Relaxed structures from a DFT study of interstitial H at the As core of the 90° Shockley partial in GaAs (F-43m)

They can include metastable forms and reference structures, such as a clean host or a free molecule. Learned potentials proposed many of the starting structures, and made any amorphous part.

The defect in the dipole's cell (As288Ga288H, net moment 1 μB), relaxed in r2SCAN:
577
Lattice="19.6274 -19.6999 0.0151 21.968 19.6999 -0.0305 0 0 16.0337" pbc="T T T"
Ga 18.001 -12.708 0.006
As 10.983 -10.255 0.013
As 17.972 -10.248 0.006
As 24.881 -10.23 0.002
Ga 20.292 -9.43 0.007
As 20.328 -6.972 0.009
As 27.205 -6.981 0.007
Ga 29.511 -6.193 0.024
Ga 8.6 -6.123 0.012
Ga 15.705 -6.143 0.002
Ga 22.647 -6.147 0.01
As 8.508 -3.662 0.014
As 15.83 -3.685 0
As 22.769 -3.688 0.012
As 29.564 -3.738 0.019
Ga 3.816 -2.868 0.006
Ga 18.193 -2.87 0.01
Ga 25.094 -2.861 0.013
As 18.532 -0.425 0.012
Ga 1.119 0.421 0.006
Ga 20.862 0.421 0.009
As 21.144 2.87 0.006
As 14.354 3.002 -0.004
Ga 30.586 3.631 0.048
Ga 23.479 3.704 0.008
Ga 16.642 3.751 0.003
As 30.6 6.113 0.009
As 16.711 6.185 0.006
As 23.585 6.161 0.002
Ga 19.006 6.992 0
Ga 25.917 6.972 0.006
Ga 32.94 6.954 -0.013
As 12.131 9.419 -0.005
As 19.026 9.438 -0.001
As 25.95 9.435 -0.004
Ga 14.438 10.186 0.01
Ga 21.323 10.265 -0.009
Ga 28.276 10.256 0.003
As 14.42 12.615 0.033
As 21.285 12.721 -0.018
As 28.25 12.723 -0.012
Ga 23.588 13.544 -0.019
As 3.465 -0.414 0.063
Ga 7.905 0.416 0.062
Ga 31.883 -3.033 0.164
Ga 13.889 0.62 0.261
As 32.463 -0.64 0.583
Ga 11.63 0.616 1.322
As 34.752 -0.618 1.68
Ga 12.178 -6.06 1.943
As 12.239 -3.574 1.856
As 10.966 2.936 1.901
Ga 8.703 7.022 1.95
As 16.982 -16.816 1.999
Ga 19.285 -15.982 2.007
As 19.172 -13.53 2.007
As 26.046 -13.498 1.99
Ga 14.469 -12.749 2.007
Ga 21.476 -12.707 2.007
As 14.468 -10.265 2.004
As 21.444 -10.253 2.008
As 28.306 -10.249 1.995
Ga 30.611 -9.487 2.01
Ga 9.818 -9.399 2.023
Ga 16.802 -9.434 2.012
Ga 23.746 -9.421 2.01
As 30.6 -7.059 2.025
As 16.844 -6.966 2.019
As 23.778 -6.97 2.012
As 9.83 -6.904 2.011
Ga 19.182 -6.151 2.016
Ga 26.084 -6.152 2.011
As 5.028 -3.672 2.019
As 19.312 -3.691 2.024
As 26.187 -3.698 2.018
Ga 35.116 -3.04 1.974
Ga 21.654 -2.856 2.018
Ga 28.502 -2.905 2.032
Ga 14.678 -2.818 1.983
As 21.99 -0.41 2.006
As 28.777 -0.445 2.022
Ga 17.489 0.419 2.032
Ga 24.365 0.419 1.986
Ga 39.288 0.433 1.952
As 4.239 2.877 1.995
As 17.716 2.872 2.007
As 24.643 2.87 2.001
Ga 34.149 3.562 1.982
Ga 20.024 3.701 2.009
Ga 27.019 3.657 2.02
Ga 6.49 3.764 1.96
Ga 13.211 3.825 1.975
As 27.091 6.132 2.003
As 34.102 6.067 1.982
As 13.27 6.242 2.005
As 20.13 6.155 2.004
Ga 29.438 6.935 2.032
Ga 15.578 6.984 2.011
Ga 22.44 6.986 2.005
As 15.584 9.418 2.021
As 22.475 9.445 1.998
As 29.464 9.426 2.006
Ga 17.873 10.242 2.003
Ga 24.79 10.27 1.998
As 17.835 12.689 1.997
As 24.764 12.732 1.989
Ga 20.12 13.524 1.987
Ga 27.082 13.565 1.994
As 20.01 15.978 1.969
Ga 22.289 16.816 1.97
As 21.977 19.275 1.971
Ga 32.908 -6.345 2.071
Ga 7.347 -2.8 2.058
As 15.191 -0.403 2.065
Ga 4.647 0.43 2.057
As 31.699 2.791 2.087
As 32.887 -3.936 2.154
As 7.033 -0.343 2.199
Ga 31.049 0.409 2.244
H 33.275 -0.689 3.708
As 11.758 -0.367 3.653
Ga 11.181 -2.761 3.914
As 38.109 -0.431 3.901
Ga 35.729 0.4 3.868
Ga 9.857 3.813 3.93
As 9.847 6.241 3.946
As 20.441 -16.82 4.01
Ga 22.73 -15.985 4.015
As 15.675 -13.547 4.007
As 22.621 -13.535 4.012
Ga 17.997 -12.718 4.01
Ga 24.911 -12.706 4.008
As 10.983 -10.272 4.019
As 17.973 -10.259 4.011
As 24.873 -10.26 4.012
Ga 27.167 -9.451 4.004
Ga 13.303 -9.396 4
Ga 20.293 -9.437 4.012
As 20.334 -6.98 4.014
As 27.17 -7.017 4.017
As 13.324 -6.905 3.981
Ga 29.468 -6.254 4.028
Ga 15.681 -6.115 4.02
Ga 22.649 -6.145 4.016
Ga 8.674 -6.014 4.021
As 36.235 -3.76 4.015
As 22.775 -3.692 4.016
As 15.776 -3.647 4.031
As 8.698 -3.502 4.025
Ga 3.789 -2.88 4.011
Ga 18.159 -2.853 4.021
Ga 25.096 -2.859 4.031
As 3.454 -0.422 4.012
As 25.415 -0.418 4.017
Ga 1.133 0.426 3.987
Ga 20.862 0.42 4.026
As 28.149 2.817 4.046
As 35.408 2.843 3.976
As 14.288 2.877 3.962
As 21.154 2.871 4.008
As 7.575 3 3.987
Ga 16.586 3.688 4.006
Ga 23.492 3.699 4.008
Ga 37.744 3.694 3.966
As 16.685 6.14 4.013
As 23.598 6.163 4.002
Ga 32.938 6.931 3.998
Ga 12.138 7.027 4.006
Ga 18.986 6.963 4.007
Ga 25.93 6.984 4.003
As 19.014 9.415 4.003
As 12.13 9.452 4.011
As 25.971 9.456 3.996
Ga 14.443 10.197 4.034
Ga 21.312 10.251 4.001
Ga 28.303 10.293 4.002
As 21.275 12.707 3.992
As 28.308 12.78 3.992
Ga 16.687 13.489 4.006
Ga 23.576 13.532 3.989
As 23.46 15.988 3.977
Ga 18.853 16.814 3.966
As 29.454 -3.831 4.061
Ga 31.727 -3.119 4.142
As 18.508 -0.409 4.073
Ga 14.057 0.409 4.055
Ga 27.773 0.354 4.135
Ga 30.552 3.589 4.108
As 30.598 6.084 4.058
As 14.424 12.623 4.064
As 31.857 -0.686 4.267
Ga 8.065 0.613 4.273
Ga 10.318 0.609 5.338
Ga 39.26 0.42 5.925
As 10.943 2.93 5.91
As 16.958 -16.825 6.006
Ga 19.269 -15.993 6.012
As 19.162 -13.538 6.017
As 26.047 -13.495 6.024
Ga 14.497 -12.716 6.011
Ga 21.47 -12.715 6.018
As 21.437 -10.26 6.019
As 14.481 -10.245 6.001
As 28.312 -10.247 6.005
Ga 30.613 -9.463 6.028
Ga 9.817 -9.404 6.022
Ga 16.812 -9.43 6.012
Ga 23.739 -9.426 6.013
As 16.852 -6.969 6.01
As 23.769 -6.977 6.021
As 30.606 -7.034 6.038
As 9.829 -6.91 6.022
Ga 19.187 -6.154 6.015
Ga 26.074 -6.16 6.023
Ga 12.174 -6.062 6.005
As 5.005 -3.7 6.006
As 19.312 -3.699 6.013
As 26.169 -3.718 6.037
As 12.228 -3.571 6.003
Ga 21.65 -2.865 6.016
Ga 35.091 -2.921 6.011
Ga 7.313 -2.822 6.009
Ga 28.442 -2.818 6.046
As 29.038 -0.477 6.033
As 34.862 -0.454 5.966
As 21.967 -0.418 6.021
Ga 4.484 0.428 6.041
Ga 24.293 0.426 6.009
As 4.236 2.885 6.006
As 17.697 2.863 6.014
As 24.621 2.876 6.017
Ga 13.234 3.724 5.973
Ga 20.017 3.686 6.009
Ga 26.984 3.697 6.023
Ga 34.207 3.653 6.023
Ga 6.5 3.767 6.016
As 20.126 6.146 6.01
As 34.146 6.126 6.001
As 13.258 6.17 5.993
As 27.075 6.16 6.016
Ga 8.71 7.016 5.966
Ga 15.559 6.961 6.017
Ga 22.439 6.974 6.006
Ga 29.421 6.959 6.037
As 15.579 9.4 6.034
As 22.472 9.434 6.002
As 29.458 9.441 6.013
Ga 17.872 10.223 6.006
Ga 24.787 10.255 6
As 17.841 12.669 5.998
As 24.755 12.716 5.991
Ga 20.119 13.529 5.993
Ga 27.071 13.542 5.989
As 20.01 15.987 5.977
Ga 22.291 16.825 5.98
As 21.988 19.286 5.959
Ga 32.907 -6.279 6.083
As 32.878 -3.85 6.14
Ga 14.639 -2.79 6.058
As 6.77 -0.406 6.092
Ga 17.326 0.42 6.074
As 31.875 2.779 6.119
As 14.929 -0.338 6.199
Ga 32.535 0.392 6.368
As 10.197 -0.392 7.654
Ga 10.823 -2.787 7.913
Ga 27.741 0.363 7.878
Ga 35.974 0.399 7.915
Ga 9.873 3.781 7.929
As 20.435 -16.823 8.018
Ga 22.724 -15.989 8.022
As 15.679 -13.531 8.02
As 22.625 -13.534 8.021
Ga 18 -12.709 8.023
Ga 24.906 -12.671 8.016
As 10.977 -10.266 8.029
As 17.969 -10.25 8.022
As 24.88 -10.231 8.018
Ga 13.309 -9.427 8.009
Ga 20.288 -9.433 8.022
Ga 27.183 -9.427 8.009
As 13.352 -6.95 7.988
As 20.321 -6.977 8.026
As 27.202 -6.984 8.023
Ga 22.637 -6.15 8.024
Ga 29.503 -6.189 8.039
Ga 8.6 -6.124 8.027
Ga 15.701 -6.147 8.017
As 36.236 -3.797 7.991
As 8.509 -3.663 8.029
As 15.826 -3.689 8.015
As 22.748 -3.696 8.03
As 29.544 -3.744 8.035
Ga 3.817 -2.868 8.021
Ga 18.187 -2.874 8.022
Ga 25.063 -2.859 8.02
As 18.521 -0.429 8.023
As 25.381 -0.416 8.013
As 38.261 -0.438 7.974
Ga 1.123 0.421 8.025
Ga 20.846 0.421 8.011
As 28.134 2.82 8.012
As 35.445 2.826 8.011
As 7.628 2.889 7.997
As 21.141 2.869 8.018
As 14.355 3.001 8.011
Ga 16.644 3.749 8.017
Ga 23.476 3.702 8.017
Ga 37.753 3.712 7.994
As 30.592 6.075 8.031
As 9.841 6.212 7.964
As 16.713 6.182 8.021
As 23.584 6.16 8.016
Ga 32.925 6.938 8.003
Ga 12.14 6.989 7.994
Ga 19.008 6.989 8.014
Ga 25.914 6.976 8.02
As 12.134 9.418 8.002
As 19.027 9.436 8.013
As 25.949 9.438 8.012
Ga 14.433 10.206 8.037
Ga 21.325 10.263 8.006
Ga 28.276 10.254 8.018
As 21.286 12.719 7.997
As 28.251 12.722 8.002
Ga 16.693 13.463 7.998
Ga 23.588 13.542 7.996
As 23.481 15.999 7.984
Ga 18.856 16.795 7.989
As 3.468 -0.414 8.08
Ga 7.906 0.416 8.076
Ga 30.542 3.574 8.077
As 14.41 12.642 8.072
Ga 31.851 -3.029 8.199
Ga 13.893 0.618 8.276
As 32.393 -0.64 8.677
Ga 11.633 0.615 9.335
As 34.698 -0.619 9.732
As 12.238 -3.574 9.872
As 10.967 2.935 9.916
As 16.988 -16.816 10.015
Ga 19.289 -15.981 10.024
As 19.172 -13.53 10.023
As 26.046 -13.5 10.006
Ga 14.465 -12.75 10.024
Ga 21.476 -12.709 10.023
As 14.464 -10.267 10.021
As 21.441 -10.256 10.023
As 28.308 -10.253 10.008
Ga 30.618 -9.502 10.02
Ga 9.815 -9.399 10.037
Ga 16.799 -9.437 10.029
Ga 23.743 -9.426 10.026
As 30.606 -7.079 10.025
As 16.838 -6.969 10.036
As 23.769 -6.977 10.027
As 9.829 -6.905 10.027
Ga 19.175 -6.156 10.032
Ga 26.075 -6.163 10.023
Ga 12.177 -6.06 9.959
As 5.03 -3.672 10.034
As 19.296 -3.696 10.042
As 26.161 -3.711 10.022
Ga 35.103 -3.033 10.002
Ga 21.632 -2.861 10.032
Ga 28.468 -2.916 10.037
Ga 14.678 -2.819 9.999
As 28.716 -0.457 9.964
As 21.92 -0.41 10.035
Ga 17.489 0.416 10.049
Ga 24.258 0.431 10
Ga 39.311 0.435 9.983
As 4.24 2.876 10.011
As 17.716 2.869 10.023
As 24.62 2.875 10.024
Ga 34.142 3.567 10.008
Ga 20.023 3.698 10.025
Ga 26.998 3.673 10.022
Ga 6.491 3.762 9.976
Ga 13.213 3.823 9.991
As 27.08 6.142 10.024
As 34.095 6.069 10
As 13.27 6.241 10.019
As 20.13 6.153 10.02
Ga 29.433 6.931 10.041
Ga 8.704 7.018 9.965
Ga 15.579 6.981 10.025
Ga 22.44 6.985 10.02
As 15.586 9.415 10.035
As 22.475 9.444 10.013
As 29.463 9.423 10.02
Ga 17.876 10.237 10.019
Ga 24.79 10.271 10.014
As 17.84 12.684 10.012
As 24.765 12.732 10.004
Ga 20.124 13.52 10.004
Ga 27.083 13.565 10.009
As 20.018 15.974 9.989
Ga 22.296 16.814 9.988
As 21.993 19.273 9.995
Ga 32.893 -6.303 10.117
Ga 7.349 -2.8 10.074
As 15.191 -0.404 10.082
Ga 4.651 0.43 10.073
As 31.693 2.756 10.126
As 32.855 -3.875 10.221
As 7.037 -0.344 10.214
Ga 30.981 0.383 10.404
As 11.757 -0.366 11.669
Ga 35.71 0.412 11.844
Ga 11.181 -2.761 11.931
As 38.098 -0.429 11.908
Ga 9.858 3.811 11.946
As 20.444 -16.821 12.027
Ga 22.732 -15.987 12.031
As 15.677 -13.543 12.022
As 22.62 -13.539 12.028
Ga 17.999 -12.717 12.025
Ga 24.909 -12.714 12.024
As 10.98 -10.266 12.035
As 17.972 -10.259 12.027
As 24.866 -10.271 12.027
Ga 27.162 -9.472 12.018
Ga 13.303 -9.394 12.017
Ga 20.291 -9.439 12.028
As 20.328 -6.982 12.03
As 27.158 -7.041 12.027
As 13.323 -6.903 11.998
Ga 29.468 -6.33 12.029
Ga 22.642 -6.151 12.029
Ga 15.679 -6.115 12.038
Ga 8.675 -6.013 12.037
As 29.452 -3.918 12.022
As 36.246 -3.77 12.021
As 22.757 -3.697 12.031
As 8.699 -3.502 12.042
Ga 3.794 -2.881 12.028
Ga 18.154 -2.854 12.043
Ga 25.073 -2.872 12.025
As 3.464 -0.423 12.03
As 25.329 -0.419 12.017
Ga 1.146 0.427 12.007
Ga 27.638 0.394 11.951
As 28.138 2.826 12.048
As 14.287 2.877 11.98
As 21.146 2.872 12.031
As 35.419 2.854 11.988
As 7.575 2.998 12.004
Ga 16.587 3.683 12.022
Ga 23.48 3.708 12.025
Ga 37.754 3.698 11.98
As 16.686 6.135 12.026
As 9.847 6.239 11.963
As 23.593 6.169 12.023
Ga 32.935 6.939 12.013
Ga 12.139 7.022 12.022
Ga 18.987 6.959 12.023
Ga 25.924 6.991 12.021
As 12.131 9.446 12.027
As 19.017 9.411 12.018
As 25.969 9.461 12.016
Ga 14.444 10.19 12.046
Ga 21.315 10.248 12.018
Ga 28.302 10.296 12.016
As 21.28 12.704 12.008
As 28.308 12.782 12.007
Ga 16.694 13.48 12.02
Ga 23.58 13.531 12.006
As 23.466 15.986 11.995
Ga 18.859 16.817 11.979
As 15.772 -3.647 12.051
As 18.492 -0.409 12.102
Ga 14.058 0.409 12.073
Ga 20.838 0.424 12.063
Ga 30.562 3.6 12.124
As 30.593 6.091 12.074
As 14.43 12.616 12.076
Ga 31.667 -3.05 12.224
Ga 8.065 0.612 12.289
As 31.144 -0.644 12.731
Ga 10.319 0.609 13.356
As 28.865 -0.614 13.808
As 34.809 -0.482 13.881
Ga 39.262 0.42 13.927
As 10.942 2.93 13.928
As 16.963 -16.825 14.019
Ga 19.273 -15.993 14.028
As 19.162 -13.539 14.033
As 26.045 -13.498 14.042
Ga 14.507 -12.704 14.027
Ga 21.469 -12.718 14.035
As 21.433 -10.263 14.035
As 28.31 -10.254 14.023
As 14.486 -10.236 14.018
Ga 30.613 -9.478 14.049
Ga 9.817 -9.4 14.039
Ga 16.817 -9.425 14.03
Ga 23.735 -9.437 14.03
As 16.855 -6.964 14.028
As 23.759 -6.989 14.036
As 9.829 -6.907 14.04
Ga 19.189 -6.152 14.034
Ga 26.065 -6.195 14.035
Ga 12.175 -6.06 14.022
As 5.006 -3.701 14.025
As 19.315 -3.696 14.034
As 26.13 -3.749 14.038
As 12.227 -3.57 14.021
Ga 28.432 -3.018 14.01
Ga 21.653 -2.863 14.039
Ga 35.086 -2.947 14.004
Ga 7.315 -2.823 14.027
As 21.973 -0.415 14.049
Ga 24.297 0.438 14.039
As 4.236 2.885 14.024
As 17.695 2.864 14.035
As 24.616 2.884 14.035
Ga 13.233 3.724 13.991
Ga 20.015 3.689 14.032
Ga 26.976 3.696 14.026
Ga 34.232 3.686 14.03
Ga 6.5 3.765 14.034
As 20.124 6.148 14.03
As 13.257 6.17 14.013
As 27.075 6.16 14.031
As 34.155 6.15 14.014
Ga 8.709 7.011 13.984
Ga 15.561 6.953 14.03
Ga 22.437 6.977 14.027
Ga 29.418 6.973 14.048
As 15.583 9.389 14.042
As 22.472 9.436 14.023
As 29.456 9.45 14.028
Ga 17.874 10.218 14.021
Ga 24.788 10.257 14.02
As 17.847 12.664 14.012
As 24.756 12.717 14.011
Ga 20.124 13.527 14.008
Ga 27.072 13.542 14.007
As 20.016 15.986 13.989
Ga 22.296 16.825 13.995
As 21.99 19.286 13.97
As 30.605 -7.051 14.057
Ga 32.906 -6.299 14.086
As 32.877 -3.869 14.143
Ga 14.638 -2.789 14.078
As 6.773 -0.406 14.111
Ga 4.487 0.428 14.061
Ga 17.321 0.422 14.102
As 31.908 2.818 14.132
As 14.925 -0.337 14.22
Ga 32.575 0.431 14.379
As 10.197 -0.392 15.673
Ga 35.946 0.391 15.844
Ga 10.823 -2.786 15.932
Ga 9.872 3.78 15.947
As 20.434 -16.823 16.035
Ga 22.723 -15.989 16.04
As 15.681 -13.532 16.035
As 22.625 -13.534 16.039
Ga 24.906 -12.671 16.034
Ga 13.315 -9.42 16.027
Ga 27.185 -9.427 16.027
As 13.356 -6.945 16.006
As 36.24 -3.8 15.991
As 25.501 -0.418 15.978
As 38.243 -0.438 15.963
Ga 27.893 0.417 15.972
As 35.448 2.823 16.01
As 7.627 2.888 16.016
As 28.184 2.859 16.007
Ga 37.756 3.71 16.006
As 9.84 6.212 15.983
Ga 12.138 6.99 16.015
Ga 16.695 13.459 16.008
As 23.48 16 16.002
Ga 18.858 16.796 15.994
